Relaxed structures from a DFT study of Si on Al's site at the 1/2⟨110⟩ edge dislocation in Al (Fm-3m)

They can include metastable forms and reference structures, such as a clean host or a free molecule. Learned potentials proposed many of the starting structures, and made any amorphous part.

The defect in the dipole's cell (Al743Si), relaxed in PBEsol with the first 502 atoms held:
744
Lattice="44.2214 0 0 0.0733 27.8419 2.4589 0 0 9.8355" pbc="T T T"
Al 5.705 1.381 0.748
Al 17.616 1.38 0.744
Al 8.663 1.494 0.717
Al 11.652 1.538 0.703
Al 14.649 1.497 0.713
Al 38.201 0.826 0.834
Al 41.128 0.952 0.814
Al 23.516 1.069 0.798
Al 44.054 1.094 0.795
Al 2.763 1.239 0.775
Al 20.571 1.227 0.774
Al 29.549 7.71 0.784
Al 32.38 7.662 0.786
Al 35.214 7.672 0.785
Al 38.047 7.735 0.78
Al 26.724 7.805 0.781
Al 40.875 7.838 0.775
Al 23.913 7.932 0.781
Al 43.688 7.966 0.775
Al 2.254 8.104 0.787
Al 21.132 8.079 0.795
Al 18.395 8.247 0.841
Al 4.997 8.258 0.827
Al 7.69 8.405 0.917
Al 15.707 8.394 0.939
Al 10.361 8.413 1.019
Al 13.035 8.398 1.031
Al 7.086 3.719 1.524
Al 16.238 3.718 1.517
Al 10.112 3.793 1.476
Al 13.195 3.79 1.47
Al 33.798 3.027 1.644
Al 27.994 3.139 1.628
Al 30.898 3.052 1.641
Al 36.697 3.073 1.636
Al 39.597 3.172 1.621
Al 25.085 3.265 1.61
Al 42.499 3.298 1.605
Al 1.188 3.435 1.587
Al 22.164 3.411 1.589
Al 4.118 3.578 1.564
Al 19.221 3.568 1.561
Al 39.405 10.11 1.591
Al 42.198 10.234 1.595
Al 0.751 10.38 1.605
Al 22.637 10.352 1.61
Al 3.505 10.539 1.625
Al 19.889 10.521 1.634
Al 0.529 17.454 1.637
Al 3.306 17.599 1.646
Al 6.101 17.719 1.649
Al 17.312 17.719 1.646
Al 8.904 17.8 1.65
Al 11.71 17.828 1.65
Al 14.514 17.8 1.649
Al 6.241 10.697 1.658
Al 17.155 10.689 1.668
Al 8.977 10.79 1.696
Al 11.7 10.8 1.716
Al 14.421 10.78 1.704
Al 11.655 6.036 2.095
Al 8.524 6.027 2.199
Al 14.783 6.018 2.173
Al 5.454 5.922 2.335
Al 17.883 5.912 2.322
Al 32.364 5.342 2.441
Al 29.497 5.393 2.436
Al 35.23 5.352 2.439
Al 38.097 5.42 2.431
Al 26.625 5.492 2.425
Al 40.967 5.527 2.42
Al 23.745 5.62 2.411
Al 43.842 5.652 2.407
Al 2.512 5.784 2.388
Al 20.845 5.761 2.386
Al 40.745 12.508 2.413
Al 43.51 12.657 2.426
Al 2.047 12.819 2.445
Al 21.346 12.799 2.448
Al 1.468 26.739 2.443
Al 22.008 26.727 2.445
Al 4.394 26.88 2.424
Al 19.069 26.879 2.423
Al 7.321 27.003 2.404
Al 16.133 27.007 2.401
Al 4.802 12.976 2.467
Al 18.598 12.964 2.473
Al 7.563 13.094 2.491
Al 10.326 13.146 2.512
Al 13.083 13.143 2.515
Al 15.841 13.085 2.497
Al 43.249 19.729 2.456
Al 1.818 19.867 2.466
Al 4.633 19.992 2.464
Al 18.784 19.995 2.46
Al 7.463 20.091 2.46
Al 10.297 20.148 2.455
Al 13.13 20.15 2.454
Al 15.961 20.096 2.456
Al 42.76 26.595 2.463
Al 22.045 1.147 3.245
Al 1.297 1.166 3.244
Al 4.233 1.311 3.221
Al 19.095 1.305 3.219
Al 7.181 1.444 3.191
Al 16.135 1.446 3.186
Al 10.153 1.526 3.166
Al 13.155 1.528 3.164
Al 30.964 7.679 3.245
Al 33.797 7.66 3.245
Al 36.631 7.697 3.241
Al 28.135 7.753 3.241
Al 39.463 7.782 3.236
Al 25.316 7.866 3.239
Al 42.284 7.9 3.233
Al 0.865 8.034 3.237
Al 22.517 8.003 3.244
Al 42.077 14.936 3.246
Al 39.665 0.886 3.283
Al 42.591 1.023 3.263
Al 3.632 8.179 3.261
Al 19.757 8.16 3.271
Al 6.349 8.34 3.325
Al 17.047 8.333 3.343
Al 0.611 15.098 3.266
Al 20.027 15.244 3.281
Al 3.373 15.255 3.282
Al 6.145 15.385 3.292
Al 17.263 15.379 3.293
Al 8.927 15.467 3.3
Al 11.709 15.494 3.305
Al 14.488 15.464 3.302
Al 0.233 22.114 3.297
Al 3.112 22.243 3.283
Al 5.983 22.359 3.272
Al 8.851 22.444 3.263
Al 14.583 22.448 3.261
Al 17.453 22.364 3.269
Al 11.717 22.477 3.258
Al 9.027 8.428 3.433
Al 11.697 8.394 3.499
Al 14.37 8.41 3.452
Al 11.652 3.796 3.923
Al 2.65 3.506 4.036
Al 20.697 3.488 4.035
Al 17.735 3.647 4
Al 5.596 3.651 4.005
Al 8.59 3.769 3.958
Al 14.726 3.768 3.95
Al 38.005 10.061 4.05
Al 32.348 3.03 4.102
Al 35.247 3.042 4.1
Al 29.447 3.089 4.094
Al 38.147 3.118 4.088
Al 26.541 3.199 4.078
Al 41.047 3.233 4.072
Al 23.627 3.337 4.059
Al 43.952 3.366 4.055
Al 40.803 10.168 4.051
Al 24.019 10.274 4.062
Al 43.587 10.305 4.057
Al 21.261 10.434 4.079
Al 2.13 10.458 4.072
Al 4.874 10.62 4.099
Al 18.521 10.609 4.109
Al 15.787 10.747 4.146
Al 7.609 10.757 4.136
Al 43.371 17.377 4.088
Al 1.915 17.529 4.102
Al 4.702 17.663 4.107
Al 18.706 17.662 4.103
Al 7.502 17.765 4.108
Al 10.307 17.821 4.109
Al 13.113 17.821 4.108
Al 15.914 17.766 4.107
Al 42.873 24.327 4.119
Al 1.567 24.467 4.101
Al 4.472 24.598 4.084
Al 18.979 24.6 4.082
Al 7.372 24.71 4.068
Al 16.072 24.715 4.065
Al 10.271 24.779 4.057
Al 13.17 24.782 4.056
Al 10.341 10.801 4.169
Al 13.059 10.794 4.173
Al 10.096 6.039 4.586
Al 13.213 6.032 4.57
Al 6.968 5.985 4.738
Al 16.353 5.978 4.715
Al 19.376 5.836 4.822
Al 3.973 5.853 4.828
Al 11.724 27.094 4.846
Al 33.797 5.339 4.899
Al 28.062 5.438 4.89
Al 30.931 5.361 4.898
Al 36.663 5.38 4.894
Al 39.532 5.47 4.885
Al 25.187 5.554 4.878
Al 42.403 5.588 4.873
Al 1.063 5.718 4.858
Al 22.299 5.689 4.859
Al 42.129 12.58 4.878
Al 0.669 12.738 4.894
Al 3.424 12.899 4.914
Al 19.973 12.884 4.919
Al 6.181 13.042 4.938
Al 17.221 13.032 4.944
Al 0.419 19.799 4.922
Al 3.223 19.931 4.925
Al 6.047 20.046 4.921
Al 17.374 20.05 4.917
Al 8.88 20.126 4.916
Al 14.546 20.129 4.914
Al 11.713 20.156 4.913
Al 41.292 26.522 4.933
Al 44.226 26.667 4.911
Al 2.931 26.811 4.892
Al 20.538 26.804 4.893
Al 5.857 26.946 4.872
Al 17.601 26.947 4.871
Al 8.787 27.05 4.854
Al 14.664 27.054 4.852
Al 8.945 13.128 4.961
Al 14.462 13.121 4.967
Al 11.705 13.151 4.976
Al 8.663 1.494 5.635
Al 11.652 1.538 5.621
Al 14.649 1.497 5.631
Al 41.128 0.952 5.732
Al 23.516 1.069 5.716
Al 44.054 1.094 5.713
Al 2.763 1.239 5.692
Al 20.571 1.227 5.692
Al 5.705 1.381 5.666
Al 17.616 1.38 5.662
Al 29.549 7.71 5.702
Al 32.38 7.662 5.704
Al 35.214 7.672 5.702
Al 38.047 7.735 5.698
Al 26.724 7.805 5.698
Al 40.875 7.838 5.693
Al 23.913 7.932 5.698
Al 43.688 7.966 5.693
Al 2.254 8.104 5.704
Al 21.132 8.079 5.712
Al 4.997 8.258 5.745
Al 43.454 15.017 5.716
Al 1.99 15.178 5.734
Al 4.758 15.325 5.746
Al 18.647 15.317 5.747
Al 1.674 22.179 5.749
Al 4.548 22.304 5.736
Al 18.89 22.308 5.734
Al 7.418 22.407 5.726
Al 16.018 22.412 5.723
Al 10.284 22.468 5.719
Al 13.15 22.47 5.718
Al 38.201 0.826 5.752
Al 18.395 8.247 5.759
Al 7.69 8.405 5.835
Al 7.536 15.433 5.756
Al 15.876 15.428 5.757
Al 10.318 15.488 5.762
Al 13.099 15.486 5.763
Al 43.008 22.048 5.767
Al 10.361 8.413 5.937
Al 13.035 8.397 5.948
Al 15.707 8.394 5.856
Al 7.086 3.719 6.442
Al 16.238 3.718 6.435
Al 10.112 3.792 6.393
Al 13.195 3.789 6.388
Al 27.994 3.139 6.546
Al 39.597 3.172 6.539
Al 25.085 3.265 6.528
Al 42.499 3.298 6.522
Al 1.188 3.435 6.505
Al 22.164 3.411 6.507
Al 4.118 3.578 6.481
Al 19.221 3.568 6.479
Al 39.405 10.11 6.509
Al 42.198 10.234 6.512
Al 0.751 10.38 6.522
Al 22.637 10.352 6.528
Al 3.505 10.539 6.543
Al 20.435 24.532 6.55
Al 5.922 24.658 6.534
Al 17.525 24.662 6.532
Al 8.822 24.752 6.52
Al 11.72 24.79 6.514
Al 14.621 24.756 6.518
Al 33.798 3.027 6.561
Al 30.898 3.052 6.558
Al 36.697 3.073 6.554
Al 19.889 10.521 6.552
Al 6.241 10.697 6.576
Al 17.155 10.689 6.586
Al 8.977 10.79 6.614
Al 11.7 10.8 6.634
Al 14.421 10.78 6.622
Al 0.529 17.454 6.555
Al 3.306 17.599 6.564
Al 6.101 17.719 6.567
Al 17.312 17.719 6.564
Al 8.904 17.8 6.567
Al 11.71 17.828 6.567
Al 14.514 17.8 6.566
Al 0.112 24.398 6.568
Al 3.02 24.534 6.551
Al 11.655 6.036 7.013
Al 8.525 6.027 7.116
Al 14.782 6.018 7.09
Al 17.883 5.912 7.24
Al 38.097 5.42 7.349
Al 26.625 5.492 7.343
Al 40.967 5.527 7.338
Al 23.745 5.62 7.328
Al 43.842 5.652 7.325
Al 2.512 5.784 7.306
Al 20.845 5.761 7.304
Al 5.454 5.922 7.253
Al 40.745 12.508 7.331
Al 43.51 12.657 7.344
Al 4.394 26.88 7.342
Al 19.069 26.879 7.341
Al 7.321 27.003 7.321
Al 16.133 27.007 7.319
Al 10.255 27.081 7.307
Al 13.195 27.084 7.307
Al 32.364 5.342 7.358
Al 29.497 5.393 7.354
Al 35.23 5.352 7.356
Al 2.047 12.819 7.362
Al 21.346 12.799 7.365
Al 4.802 12.976 7.385
Al 18.598 12.964 7.391
Al 7.563 13.094 7.408
Al 10.326 13.146 7.43
Al 13.083 13.143 7.433
Al 15.841 13.085 7.415
Al 43.249 19.729 7.374
Al 1.818 19.867 7.383
Al 4.633 19.992 7.382
Al 18.784 19.995 7.377
Al 7.463 20.091 7.377
Al 10.297 20.148 7.373
Al 13.13 20.15 7.372
Al 15.961 20.096 7.374
Al 42.76 26.595 7.38
Al 1.468 26.739 7.361
Al 22.008 26.727 7.363
Al 4.233 1.311 8.139
Al 19.095 1.305 8.136
Al 7.181 1.444 8.108
Al 16.135 1.446 8.104
Al 10.153 1.526 8.083
Al 13.154 1.528 8.081
Al 39.665 0.886 8.2
Al 42.591 1.023 8.18
Al 22.045 1.147 8.163
Al 1.297 1.166 8.161
Al 30.964 7.68 8.162
Al 33.797 7.66 8.162
Al 36.631 7.697 8.159
Al 28.135 7.753 8.158
Al 39.463 7.782 8.153
Al 25.316 7.866 8.156
Al 42.284 7.9 8.15
Al 0.865 8.034 8.155
Al 22.518 8.003 8.161
Al 3.632 8.179 8.178
Al 19.757 8.159 8.188
Al 6.349 8.34 8.242
Al 42.077 14.936 8.164
Al 0.611 15.098 8.184
Al 20.027 15.244 8.198
Al 3.373 15.255 8.199
Al 6.145 15.385 8.21
Al 17.263 15.379 8.211
Al 8.927 15.467 8.218
Al 11.709 15.494 8.223
Al 14.488 15.464 8.22
Al 0.233 22.114 8.215
Al 3.112 22.243 8.201
Al 5.983 22.359 8.19
Al 8.851 22.444 8.18
Al 14.583 22.448 8.178
Al 17.453 22.364 8.187
Al 11.717 22.477 8.176
Al 17.047 8.334 8.26
Al 9.026 8.428 8.35
Al 11.697 8.394 8.416
Al 14.37 8.41 8.369
Al 11.652 3.796 8.841
Al 17.735 3.647 8.917
Al 5.597 3.651 8.922
Al 8.59 3.769 8.875
Al 14.726 3.768 8.867
Al 32.348 3.03 9.02
Al 35.247 3.042 9.017
Al 29.447 3.089 9.011
Al 38.147 3.118 9.005
Al 26.541 3.199 8.996
Al 41.047 3.233 8.989
Al 23.627 3.337 8.976
Al 43.952 3.366 8.972
Al 2.649 3.506 8.953
Al 20.697 3.488 8.953
Al 38.005 10.061 8.967
Al 40.803 10.168 8.969
Al 24.019 10.274 8.979
Al 43.587 10.305 8.975
Al 21.261 10.434 8.996
Al 2.13 10.458 8.99
Al 4.874 10.62 9.017
Al 18.522 10.609 9.026
Al 43.371 17.377 9.005
Al 1.915 17.529 9.019
Al 4.702 17.663 9.024
Al 18.706 17.662 9.021
Al 7.502 17.765 9.025
Al 10.307 17.821 9.026
Al 13.113 17.821 9.025
Al 15.914 17.766 9.024
Al 42.874 24.327 9.037
Al 1.567 24.467 9.018
Al 4.472 24.598 9.001
Al 18.979 24.6 8.999
Al 7.372 24.71 8.985
Al 16.072 24.715 8.983
Al 10.271 24.779 8.975
Al 13.17 24.782 8.974
Al 15.787 10.747 9.063
Al 7.609 10.757 9.053
Al 10.341 10.801 9.086
Al 13.059 10.794 9.09
Al 10.095 6.039 9.503
Al 13.213 6.032 9.488
Al 16.352 5.978 9.631
Al 19.376 5.836 9.739
Al 3.973 5.853 9.745
Al 6.968 5.985 9.654
Al 33.797 5.339 9.816
Al 28.062 5.438 9.807
Al 30.931 5.361 9.815
Al 36.663 5.38 9.811
Al 39.532 5.47 9.802
Al 25.187 5.554 9.795
Al 42.403 5.588 9.79
Al 1.063 5.718 9.775
Al 22.299 5.689 9.777
Al 42.129 12.58 9.795
Al 0.669 12.738 9.811
Al 3.424 12.899 9.832
Al 19.973 12.884 9.837
Al 0.419 19.799 9.839
Al 3.223 19.932 9.842
Al 6.047 20.046 9.838
Al 17.374 20.05 9.834
Al 8.88 20.126 9.833
Al 14.546 20.129 9.831
Al 11.713 20.156 9.83
Al 44.226 26.667 9.828
Al 2.931 26.811 9.81
Al 20.538 26.804 9.81
Al 5.857 26.946 9.79
Al 17.601 26.948 9.788
Al 8.787 27.05 9.771
Al 11.724 27.094 9.764
Al 14.664 27.054 9.77
Al 6.181 13.042 9.855
Al 17.221 13.032 9.861
Al 8.945 13.128 9.878
Al 14.462 13.122 9.884
Al 11.705 13.151 9.893
Al 41.292 26.522 9.85
Al 43.454 15.017 10.633
Al 7.418 22.407 10.643
Al 16.018 22.412 10.64
Al 10.284 22.468 10.636
Al 13.15 22.47 10.635
Al 1.99 15.178 10.651
Al 4.758 15.325 10.664
Al 18.647 15.317 10.664
Al 7.536 15.433 10.673
Al 15.876 15.428 10.674
Al 10.318 15.488 10.68
Al 13.099 15.486 10.681
Al 43.008 22.048 10.684
Al 1.674 22.179 10.666
Al 4.548 22.304 10.654
Al 18.89 22.308 10.651
Al 17.525 24.662 11.449
Al 8.822 24.751 11.437
Al 11.72 24.79 11.431
Al 14.621 24.756 11.435
Al 0.112 24.398 11.485
Al 3.02 24.534 11.468
Al 20.435 24.532 11.468
Al 5.922 24.658 11.452
Al 10.255 27.081 12.225
Al 13.195 27.084 12.224
Al 35.263 0.736 0.846
Al 29.391 0.795 0.838
Al 26.457 0.919 0.817
Al 32.328 0.724 0.85
Al 31.079 17.023 1.544
Al 33.792 17.015 1.527
Al 36.517 17.036 1.546
Al 30.992 10.007 1.594
Al 33.796 9.987 1.592
Al 36.603 10.024 1.591
Al 28.194 10.084 1.595
Al 25.406 10.203 1.599
Al 28.351 17.112 1.577
Al 39.254 17.138 1.586
Al 25.62 17.281 1.609
Al 41.993 17.298 1.617
Al 22.871 17.446 1.631
Al 20.1 17.596 1.642
Al 32.445 19.414 2.191
Al 35.119 19.401 2.222
Al 29.796 19.383 2.326
Al 37.795 19.425 2.335
Al 32.405 12.324 2.398
Al 35.186 12.332 2.397
Al 29.627 12.376 2.404
Al 37.968 12.395 2.404
Al 26.856 12.484 2.412
Al 24.097 12.634 2.427
Al 27.119 19.555 2.406
Al 40.496 19.579 2.418
Al 24.382 19.719 2.449
Al 21.598 19.865 2.46
Al 30.877 26.305 2.527
Al 33.862 26.265 2.528
Al 36.857 26.329 2.516
Al 27.914 26.414 2.493
Al 39.817 26.451 2.487
Al 24.954 26.57 2.468
Al 31.041 14.683 3.197
Al 33.795 14.662 3.186
Al 36.554 14.697 3.199
Al 28.283 14.768 3.218
Al 39.319 14.79 3.222
Al 25.532 14.916 3.24
Al 33.796 0.719 3.31
Al 30.859 0.751 3.305
Al 36.732 0.773 3.3
Al 27.924 0.852 3.288
Al 24.987 0.993 3.267
Al 22.783 15.083 3.263
Al 26.14 21.963 3.337
Al 41.548 21.98 3.323
Al 23.217 22.108 3.301
Al 20.328 22.244 3.282
Al 29.18 21.818 3.444
Al 38.568 21.845 3.401
Al 32.3 21.77 3.58
Al 35.437 21.774 3.554
Al 35.2 9.998 4.05
Al 29.716 17.05 4.026
Al 32.44 17.013 3.992
Al 35.155 17.016 3.992
Al 37.889 17.072 4.025
Al 29.592 10.039 4.053
Al 32.394 9.99 4.051
Al 26.798 10.139 4.056
Al 26.985 17.193 4.055
Al 40.624 17.216 4.062
Al 24.246 17.364 4.082
Al 21.487 17.523 4.097
Al 39.929 24.183 4.146
Al 24.824 24.31 4.125
Al 21.893 24.459 4.101
Al 30.798 24.034 4.208
Al 33.869 24.008 4.223
Al 36.937 24.054 4.189
Al 27.793 24.151 4.154
Al 31.133 19.392 4.717
Al 33.796 19.42 4.656
Al 36.464 19.388 4.736
Al 28.466 19.469 4.837
Al 39.144 19.496 4.842
Al 31.015 12.342 4.859
Al 33.795 12.32 4.855
Al 28.24 12.423 4.867
Al 36.577 12.356 4.858
Al 39.358 12.445 4.867
Al 25.475 12.556 4.878
Al 22.722 12.716 4.896
Al 25.757 19.64 4.895
Al 41.868 19.656 4.901
Al 22.995 19.794 4.917
Al 20.195 19.932 4.92
Al 26.432 26.492 4.938
Al 23.479 26.649 4.915
Al 32.369 26.277 4.992
Al 35.366 26.289 4.983
Al 29.39 26.357 4.97
Al 38.34 26.385 4.961
Al 32.419 14.665 5.647
Al 35.176 14.669 5.649
Al 26.456 0.92 5.736
Al 29.662 14.717 5.668
Al 37.938 14.734 5.67
Al 26.907 14.84 5.689
Al 40.7 14.859 5.693
Al 24.159 15 5.712
Al 21.408 15.166 5.732
Al 21.77 22.177 5.749
Al 32.327 0.724 5.768
Al 35.264 0.736 5.766
Al 29.391 0.795 5.756
Al 27.628 21.893 5.828
Al 40.074 21.911 5.811
Al 24.672 22.038 5.775
Al 37.02 21.797 5.933
Al 30.745 21.781 5.998
Al 33.873 21.776 6.056
Al 33.8 17.008 6.446
Al 30.992 10.008 6.51
Al 33.796 9.986 6.509
Al 36.603 10.024 6.509
Al 28.194 10.083 6.513
Al 25.407 10.204 6.517
Al 31.081 17.026 6.464
Al 36.522 17.031 6.466
Al 28.353 17.12 6.501
Al 39.257 17.137 6.503
Al 25.619 17.281 6.53
Al 41.995 17.298 6.536
Al 22.87 17.446 6.55
Al 20.1 17.597 6.56
Al 29.285 24.086 6.635
Al 38.44 24.113 6.625
Al 26.301 24.235 6.597
Al 41.406 24.255 6.59
Al 23.356 24.386 6.571
Al 32.33 24.012 6.686
Al 35.416 24.024 6.669
Al 32.468 19.403 7.132
Al 35.13 19.397 7.148
Al 32.405 12.323 7.315
Al 35.186 12.332 7.315
Al 29.627 12.377 7.321
Al 37.968 12.395 7.322
Al 26.856 12.485 7.33
Al 24.097 12.634 7.345
Al 29.825 19.417 7.262
Al 37.801 19.424 7.252
Al 27.132 19.559 7.333
Al 40.498 19.579 7.338
Al 24.387 19.72 7.368
Al 21.6 19.865 7.379
Al 30.875 26.304 7.444
Al 33.869 26.27 7.45
Al 36.858 26.33 7.434
Al 27.91 26.42 7.414
Al 39.818 26.451 7.405
Al 24.953 26.571 7.385
Al 31.041 14.683 8.115
Al 33.797 14.664 8.104
Al 36.556 14.696 8.119
Al 28.283 14.772 8.136
Al 39.32 14.79 8.141
Al 33.795 0.718 8.227
Al 30.859 0.752 8.222
Al 36.731 0.773 8.218
Al 27.924 0.852 8.206
Al 24.986 0.993 8.185
Al 25.532 14.92 8.16
Al 22.783 15.084 8.182
Al 41.548 21.981 8.241
Al 23.217 22.108 8.218
Al 20.329 22.243 8.2
Al 29.128 21.84 8.338
Al 38.566 21.846 8.319
Al 26.137 21.967 8.255
Al 32.292 21.747 8.51
Al 35.449 21.781 8.467
Al 32.434 17.019 8.909
Al 35.151 17.021 8.911
Al 29.721 17.055 8.941
Al 37.886 17.073 8.944
Al 29.591 10.039 8.97
Al 32.395 9.99 8.969
Al 35.2 9.998 8.968
Al 26.798 10.139 8.973
Al 26.992 17.204 8.973
Al 40.623 17.217 8.98
Al 24.25 17.365 8.999
Al 21.488 17.523 9.015
Al 24.824 24.31 9.042
Al 21.893 24.46 9.019
Al 30.795 24.016 9.119
Al 33.868 24.003 9.141
Al 36.938 24.057 9.108
Al 27.784 24.159 9.08
Al 39.928 24.183 9.064
Si 31.143 19.331 9.642
Al 33.762 19.426 9.576
Al 36.45 19.392 9.653
Al 28.516 19.484 9.749
Al 31.015 12.339 9.777
Al 33.796 12.32 9.774
Al 28.24 12.424 9.785
Al 36.577 12.357 9.776
Al 39.358 12.446 9.785
Al 25.475 12.556 9.795
Al 22.721 12.716 9.813
Al 39.137 19.497 9.76
Al 25.776 19.643 9.809
Al 41.866 19.656 9.819
Al 23.001 19.794 9.833
Al 20.196 19.932 9.838
Al 23.479 26.649 9.833
Al 32.365 26.273 9.906
Al 35.365 26.286 9.903
Al 29.394 26.352 9.888
Al 38.341 26.386 9.879
Al 26.429 26.494 9.859
Al 29.662 14.715 10.584
Al 32.418 14.663 10.565
Al 35.173 14.674 10.566
Al 37.937 14.736 10.588
Al 26.907 14.838 10.604
Al 40.699 14.859 10.611
Al 24.158 15 10.629
Al 21.407 15.166 10.649
Al 40.072 21.911 10.728
Al 24.673 22.037 10.691
Al 21.772 22.176 10.667
Al 27.639 21.887 10.758
Al 30.715 21.714 10.856
Al 37.018 21.796 10.853
Al 33.869 21.777 10.97
Al 38.439 24.113 11.543
Al 26.3 24.231 11.516
Al 41.405 24.255 11.507
Al 23.356 24.385 11.489
Al 32.307 23.998 11.593
Al 35.416 24.02 11.589
Al 29.3 24.068 11.556
